Relaxed structures: ZnInAsTe

In ZnInAsTe, one Te atom in 7 was replaced by Cl, Br or Bi. All runs used one cell of 28 atoms, in which the atoms and the lattice relaxed.

Cl substituting for Te in ZnInAsTe (R3m), 1 in 7, relaxed in r2SCAN:
{"group": "R3", "cell": {"a": 11.421, "c": 21.357}, "sites": [["As", "3a", 0, 0, 0.4578], ["As", "9b", 0.0493, 0.8099, 0.1234], ["As", "9b", 0.1453, 0.431, 0.4569], ["Cl", "3a", 0, 0, 0.9413], ["In", "3a", 0, 0, 0.0845], ["In", "9b", 0.0484, 0.8087, 0.751], ["In", "9b", 0.1418, 0.4297, 0.0853], ["Te", "9b", 0.0483, 0.8077, 0.6162], ["Te", "9b", 0.1441, 0.4261, 0.95], ["Zn", "3a", 0, 0, 0.5716], ["Zn", "9b", 0.0505, 0.8126, 0.2373], ["Zn", "9b", 0.139, 0.4242, 0.5694]]}

Cl substituting for Te in ZnInAsTe (R3m), 1 in 7, relaxed in PBEsol:
{"group": "R3", "cell": {"a": 11.356, "c": 21.216}, "sites": [["As", "3a", 0, 0, 0.4581], ["As", "9b", 0.0495, 0.8099, 0.1233], ["As", "9b", 0.1457, 0.4317, 0.4573], ["Cl", "3a", 0, 0, 0.9434], ["In", "3a", 0, 0, 0.0846], ["In", "9b", 0.0483, 0.8087, 0.7502], ["In", "9b", 0.1413, 0.4299, 0.085], ["Te", "9b", 0.048, 0.8074, 0.6155], ["Te", "9b", 0.1443, 0.4262, 0.9497], ["Zn", "3a", 0, 0, 0.5719], ["Zn", "9b", 0.0506, 0.8131, 0.2374], ["Zn", "9b", 0.1404, 0.4261, 0.5702]]}

Br substituting for Te in ZnInAsTe (R3m), 1 in 7, relaxed in r2SCAN:
{"group": "R3", "cell": {"a": 11.449, "c": 21.395}, "sites": [["As", "3a", 0, 0, 0.5424], ["As", "9b", 0.048, 0.2362, 0.21], ["As", "9b", 0.1429, 0.7164, 0.5435], ["Br", "3a", 0, 0, 0.0532], ["In", "3a", 0, 0, 0.9123], ["In", "9b", 0.045, 0.2365, 0.582], ["In", "9b", 0.1424, 0.7154, 0.9156], ["Te", "9b", 0.0495, 0.2384, 0.7172], ["Te", "9b", 0.1412, 0.7133, 0.0505], ["Zn", "3a", 0, 0, 0.4289], ["Zn", "9b", 0.0503, 0.2509, 0.098], ["Zn", "9b", 0.1445, 0.7157, 0.4299]]}

Br substituting for Te in ZnInAsTe (R3m), 1 in 7, relaxed in PBEsol:
{"group": "R3", "cell": {"a": 11.393, "c": 21.262}, "sites": [["As", "3a", 0, 0, 0.4578], ["As", "9b", 0.0498, 0.8094, 0.1234], ["As", "9b", 0.1452, 0.4306, 0.4568], ["Br", "3a", 0, 0, 0.9461], ["In", "3a", 0, 0, 0.0877], ["In", "9b", 0.0487, 0.8091, 0.7506], ["In", "9b", 0.1418, 0.4303, 0.0845], ["Te", "9b", 0.0466, 0.8079, 0.6157], ["Te", "9b", 0.1445, 0.4282, 0.9493], ["Zn", "3a", 0, 0, 0.5716], ["Zn", "9b", 0.0493, 0.8115, 0.2373], ["Zn", "9b", 0.1344, 0.4181, 0.5693]]}

Bi substituting for Te in ZnInAsTe (R3m), 1 in 7, spin-polarized, relaxed in r2SCAN:
{"group": "R3", "cell": {"a": 11.439, "c": 21.251}, "sites": [["As", "3a", 0, 0, 0.5431], ["As", "9b", 0.048, 0.2402, 0.2104], ["As", "9b", 0.1437, 0.7135, 0.5425], ["Bi", "3a", 0, 0, 0.0543], ["In", "3a", 0, 0, 0.9206], ["In", "9b", 0.0504, 0.2391, 0.583], ["In", "9b", 0.1425, 0.7143, 0.9152], ["Te", "9b", 0.0464, 0.2367, 0.7178], ["Te", "9b", 0.1435, 0.7137, 0.0504], ["Zn", "3a", 0, 0, 0.4285], ["Zn", "9b", 0.0485, 0.2406, 0.0957], ["Zn", "9b", 0.1414, 0.7133, 0.4283]]}

Bi substituting for Te in ZnInAsTe (R3m), 1 in 7, spin-polarized, relaxed in PBEsol:
{"group": "R3", "cell": {"a": 11.371, "c": 21.12}, "sites": [["As", "3a", 0, 0, 0.5428], ["As", "9b", 0.0482, 0.2404, 0.2101], ["As", "9b", 0.144, 0.7134, 0.5423], ["Bi", "3a", 0, 0, 0.055], ["In", "3a", 0, 0, 0.9212], ["In", "9b", 0.0505, 0.2391, 0.5834], ["In", "9b", 0.1426, 0.7145, 0.9154], ["Te", "9b", 0.0462, 0.2365, 0.7182], ["Te", "9b", 0.1435, 0.7136, 0.0506], ["Zn", "3a", 0, 0, 0.428], ["Zn", "9b", 0.0487, 0.2415, 0.0952], ["Zn", "9b", 0.1412, 0.7132, 0.4279]]}
